Relaxed point defects in CeK2O3 (C2/m)

Each is one defect in a periodic cell, named by the atoms that it adds and removes. Nearby atoms may have rearranged, and its site needn't be the most stable one. Unless it was free, the lattice is the bulk crystal's, which may come from another functional.

One O vacancy (Ce8K16O23, charge +2), loosely relaxed in r2SCAN:
47
Lattice="-5.2473 -5.4073 6.2268 -5.2473 5.4073 6.2268 -7.2857 -5.4073 -6.181" pbc="T T T"
K -8.347 -5.358 -3.116
K -5.211 -3.775 -3.073
O -10.064 -5.404 -1.159
O -7.488 -3.312 -1.206
O -10.641 -2.074 -1.168
O -4.364 -2.102 -1.229
O -10.777 -8.441 -0.723
Ce -9.142 -7.112 -0.08
K -6.24 -5.382 0.025
Ce -9.392 -3.539 0.036
Ce -6.269 -1.816 0.005
K -3.156 -0.039 0.076
O -8.691 -5.411 1.245
O -11.308 -3.385 1.24
O -5.031 -3.312 1.222
O -8.201 -2.06 1.21
O -11.87 0.026 1.168
O -5.54 -0.004 1.216
K -13.436 -3.778 3.05
K -7.326 -3.738 3.052
K -10.467 -1.673 3.134
K -7.329 -0.047 3.121
K -4.21 1.635 3.13
K -4.166 -1.725 3.156
K -13.835 -7.019 3.317
K -10.293 -5.263 3.297
O -12.644 -2.082 4.947
O -6.044 -5.476 4.96
O -12.226 -5.391 5.049
O -6.494 -2.157 4.995
O -9.123 0.007 5.034
O -6.435 2.016 5.033
O -9.576 -3.329 5.054
Ce -5.458 -3.754 6.119
Ce -8.402 -1.794 6.223
K -5.214 -0.094 6.172
Ce -8.375 1.81 6.233
Ce -5.249 3.505 6.218
K -14.68 -5.329 6.257
Ce -11.469 -3.623 6.268
O -13.438 -3.235 7.412
O -10.282 -2.095 7.45
O -7.637 -0.017 7.414
O -7.133 3.294 7.433
O -7.102 -3.272 7.488
K -9.536 -0.079 9.24
K -12.59 -1.713 9.385

One Ce vacancy (Ce7K16O24, charge -4), loosely relaxed in r2SCAN:
47
Lattice="-5.2473 -5.4073 6.2268 -5.2473 5.4073 6.2268 -7.2857 -5.4073 -6.181" pbc="T T T"
K -8.446 -5.264 -3.244
K -5.338 -3.772 -3.168
O -10.161 -5.353 -1.239
O -7.439 -3.303 -1.232
O -10.529 -2.075 -1.185
O -4.363 -2.072 -1.197
Ce -9.439 -7.242 -0.008
K -6.262 -5.383 0.022
Ce -9.406 -3.619 0.003
Ce -6.26 -1.792 0.021
O -8.585 -5.311 1.212
O -11.272 -3.453 1.226
O -8.164 -2.07 1.233
O -5.515 -0.028 1.246
O -5.088 -3.303 1.277
O -10.975 -7.225 1.436
O -11.713 -0.416 1.448
K -13.45 -7.089 3.032
K -13.442 -3.646 3.101
K -7.437 0.044 3.092
K -10.341 -5.364 3.171
K -7.194 -3.769 3.211
K -10.333 -1.784 3.158
K -4.33 -1.686 3.238
K -4.332 1.759 3.168
O -6.061 -5.823 4.82
O -15.424 -3.201 4.802
O -6.805 -1.815 4.829
O -12.258 -5.433 5.026
O -9.604 -3.426 5.044
O -12.586 -2.065 5.048
O -6.503 1.953 5.042
O -9.188 0.097 5.058
K -14.772 -5.339 6.238
Ce -11.505 -3.59 6.248
K -5.245 -0.176 6.222
Ce -5.245 3.638 6.225
K -8.251 -5.345 6.259
Ce -8.339 -1.84 6.276
Ce -8.37 1.792 6.265
O -13.414 -3.422 7.448
O -10.432 -2.062 7.451
O -7.614 0.055 7.504
O -7.245 3.332 7.454
O -7.595 -3.205 7.69
K -12.688 -1.783 9.338
K -9.327 0.14 9.512

One interstitial O atom (Ce8K16O25, charge -2), loosely relaxed in r2SCAN:
49
Lattice="-5.2473 -5.4073 6.2268 -5.2473 5.4073 6.2268 -7.2857 -5.4073 -6.181" pbc="T T T"
K -5.158 -3.75 -3.148
K -8.333 -5.377 -3.05
O -10.665 -8.749 -1.226
O -10.15 -5.359 -1.182
O -7.552 -3.34 -1.246
O -4.33 -2.134 -1.233
O -10.656 -2.083 -1.117
Ce -9.43 -7.203 0.001
K -6.278 -5.379 -0.04
Ce -6.274 -1.843 -0.047
Ce -9.423 -3.579 0.061
Ce -12.562 -1.806 0.132
O -5.39 -0.331 1.096
O -11.404 -7.456 1.239
O -8.687 -5.359 1.249
O -5.059 -3.392 1.247
O -11.339 -3.339 1.326
O -8.223 -2.122 1.251
O -11.788 -0.005 1.287
O -6.258 1.807 2.268
K -13.532 -7.044 3.09
K -7.26 -3.789 3.086
K -4.184 -1.663 3.086
K -7.312 -0.249 3.088
K -3.946 1.755 3.057
K -10.457 -5.314 3.206
K -13.578 -3.731 3.245
K -10.526 -1.701 3.247
O -5.965 -5.424 5.043
O -6.408 -2.111 4.952
O -9.075 0.053 5.005
O -12.285 -5.433 5.086
O -9.548 -3.346 5.064
O -12.734 -2.043 5.1
O -6.492 2.154 5.219
K -14.675 -5.432 6.208
K -8.351 -5.419 6.19
Ce -5.234 -3.593 6.209
Ce -8.343 -1.802 6.173
K -5.256 0.024 6.151
Ce -8.39 1.817 6.304
Ce -11.514 -3.591 6.542
O -10.066 -1.781 7.341
O -13.821 -3.297 7.378
O -7.107 -3.341 7.435
O -7.581 0.04 7.45
O -7.178 3.383 7.572
K -9.445 -0.049 9.33
K -12.726 -1.706 9.451

One interstitial K atom (Ce8K17O24, charge +1), loosely relaxed in r2SCAN:
49
Lattice="-5.2473 -5.4073 6.2268 -5.2473 5.4073 6.2268 -7.2857 -5.4073 -6.181" pbc="T T T"
K -8.523 -5.405 -3.196
K -5.235 -3.75 -3.128
O -7.536 -3.258 -1.213
O -4.4 -2.113 -1.205
O -10.61 -8.695 -1.122
O -10.111 -5.405 -1.116
O -10.61 -2.121 -1.131
Ce -6.296 -1.797 0.007
Ce -9.389 -7.214 0.054
Ce -9.39 -3.591 0.051
K -9.386 -0.005 0.186
O -8.54 -5.402 1.243
O -5.06 -3.285 1.191
O -11.859 0.003 1.23
O -5.54 0 1.193
O -11.319 -7.493 1.266
O -11.318 -3.323 1.269
O -8.194 -2.073 1.254
K -13.454 -7.11 3.068
K -10.497 -5.407 3.096
K -13.46 -3.698 3.067
K -10.481 -1.655 3.097
K -4.218 -1.686 3.132
K -4.225 1.684 3.13
K -7.262 -0.002 3.168
K -7.684 -3.53 3.303
O -5.901 -5.41 4.916
O -12.287 -5.405 5.035
O -9.647 -3.293 5.022
O -12.783 -2.152 5.016
O -6.467 -2.069 5.04
O -9.066 0 5.048
O -6.468 2.07 5.048
K -11.584 -0.001 5.64
K -8.39 -5.405 6.191
Ce -11.539 -3.61 6.236
Ce -5.264 -3.574 6.205
K -5.252 -0.002 6.231
Ce -5.25 3.577 6.208
Ce -8.394 -1.817 6.271
Ce -8.402 1.816 6.277
O -7.178 -3.339 7.432
O -10.3 -2.118 7.414
O -7.174 3.342 7.423
O -13.443 -3.333 7.477
O -7.705 0 7.465
K -11.156 0 8.417
K -12.929 -1.877 9.528
K -8.731 0 9.839

One interstitial Ce atom (Ce9K16O24, charge +4), loosely relaxed in r2SCAN:
49
Lattice="-5.2473 -5.4073 6.2268 -5.2473 5.4073 6.2268 -7.2857 -5.4073 -6.181" pbc="T T T"
K -5.187 -3.793 -3.127
K -7.804 -5.734 -2.787
O -7.685 -3.395 -1.276
O -10.518 -8.746 -1.128
O -9.999 -5.604 -1.137
O -4.586 -2.158 -1.121
Ce -6.435 -2.026 -0.05
Ce -9.553 -3.717 -0.011
Ce -9.379 -7.267 0.14
K -3.244 0.009 0.096
O -8.33 -2.186 1.116
O -11.265 -7.489 1.228
O -11.402 -3.261 1.183
O -11.795 -0.004 1.154
O -8.833 -5.34 1.258
O -5.194 -3.326 1.258
O -5.311 0.629 1.87
K -2.87 1.188 2.9
K -13.425 -7.027 2.957
K -10.808 -5.22 3.011
K -10.327 -1.754 3.044
K -7.534 -0.276 2.965
K -7.312 -3.726 3.066
Ce -5.641 2.419 3.051
K -13.736 -3.712 3.158
K -4.225 -1.675 3.15
K -8.139 -6.588 3.497
O -3.953 2.943 4.569
O -6.748 2.143 4.845
O -6.421 -2.061 4.878
O -6.035 -5.507 4.97
O -9.595 -3.336 5.019
O -9.188 -0.001 5.044
O -12.716 -2.252 5.119
O -12.225 -5.468 5.243
K -14.749 -5.587 6.017
K -5.257 0.054 6.02
Ce -5.196 -3.584 6.109
Ce -8.263 -1.753 6.109
Ce -11.435 -3.623 6.161
Ce -8.536 1.767 6.286
Ce -5.39 3.657 6.291
K -11.585 -0.105 6.398
O -7.006 -3.196 7.219
O -7.627 0.037 7.349
O -7.28 3.304 7.414
O -10.108 -1.987 7.569
O -12.86 -3.046 7.866
K -9.399 0.136 9.327

K in place of one Ce atom (Ce7K17O24, charge -3), loosely relaxed in r2SCAN:
48
Lattice="-5.2473 -5.4073 6.2268 -5.2473 5.4073 6.2268 -7.2857 -5.4073 -6.181" pbc="T T T"
K -8.409 -5.351 -3.164
K -5.271 -3.755 -3.115
O -10.26 -8.626 -1.363
O -10.147 -5.353 -1.207
O -7.452 -3.312 -1.233
O -10.545 -2.081 -1.201
O -4.371 -2.069 -1.195
Ce -9.406 -7.236 0.017
K -6.27 -5.382 0.02
Ce -9.403 -3.592 0.012
Ce -6.273 -1.809 0.02
O -8.602 -5.326 1.207
O -11.286 -3.429 1.23
O -8.169 -2.07 1.237
O -5.523 -0.027 1.225
O -5.087 -3.31 1.27
O -11.027 -7.272 1.404
O -11.735 -0.354 1.399
K -13.538 -7.06 3.1
K -10.387 -5.382 3.145
K -13.504 -3.685 3.133
K -10.382 -1.758 3.148
K -7.395 0.024 3.118
K -4.283 1.721 3.135
K -7.264 -3.756 3.158
K -4.246 -1.656 3.164
O -6.049 -5.765 4.868
O -6.755 -1.864 4.859
O -12.26 -5.434 5.038
O -9.63 -3.409 5.036
O -12.626 -2.055 5.036
O -6.498 1.98 5.037
O -9.181 0.082 5.059
K -8.309 -5.375 6.241
Ce -11.519 -3.587 6.244
K -5.25 -3.598 6.222
Ce -8.373 -1.833 6.248
K -5.248 -0.113 6.222
Ce -5.246 3.591 6.224
K -14.718 -5.376 6.253
Ce -8.381 1.814 6.255
O -13.401 -3.407 7.458
O -10.403 -2.057 7.453
O -7.637 0.054 7.472
O -7.238 3.326 7.465
O -7.523 -3.22 7.633
K -12.65 -1.756 9.343
K -9.373 0.057 9.432

Ce in place of one K atom (Ce9K15O24, charge +3), loosely relaxed in r2SCAN:
48
Lattice="-5.2473 -5.4073 6.2268 -5.2473 5.4073 6.2268 -7.2857 -5.4073 -6.181" pbc="T T T"
K -8.435 -5.409 -3.052
K -5.291 -3.69 -3.099
O -7.532 -3.332 -1.168
O -4.321 -2.13 -1.202
O -10.637 -8.728 -1.087
O -10.638 -2.087 -1.088
O -10.499 -5.407 -1.037
K -6.268 -5.408 0.022
Ce -6.268 -1.801 0.021
Ce -9.367 -7.23 0.054
Ce -9.37 -3.585 0.052
K -9.383 -0.001 0.058
O -11.531 -7.159 1.138
O -11.529 -3.654 1.143
O -8.672 -5.407 1.173
O -5.002 -3.328 1.21
O -8.214 -2.129 1.244
O -5.565 0.001 1.197
O -11.842 -0.002 1.256
K -7.245 -3.689 3.139
K -10.534 -1.719 3.131
K -4.16 -1.679 3.074
K -7.419 -0.001 3.062
K -4.16 1.682 3.077
K -13.621 -7.09 3.194
K -10.363 -5.41 3.211
K -13.623 -3.726 3.196
O -5.942 -5.411 5.014
O -9.568 -3.278 5.027
O -12.218 -5.407 5.073
O -12.778 -2.079 5.058
O -6.251 -1.754 5.13
O -9.111 0.001 5.097
O -6.252 1.755 5.126
K -8.399 -5.406 6.213
Ce -11.515 -3.605 6.248
Ce -5.248 -3.626 6.225
Ce -8.411 -1.82 6.217
Ce -5.252 0.005 6.225
Ce -8.409 1.82 6.217
Ce -5.248 3.62 6.226
O -7.283 0 7.312
O -7.145 -3.32 7.358
O -10.249 -2.076 7.438
O -7.147 3.322 7.358
O -13.459 -3.28 7.473
K -9.348 0.002 9.324
K -12.493 -1.716 9.363
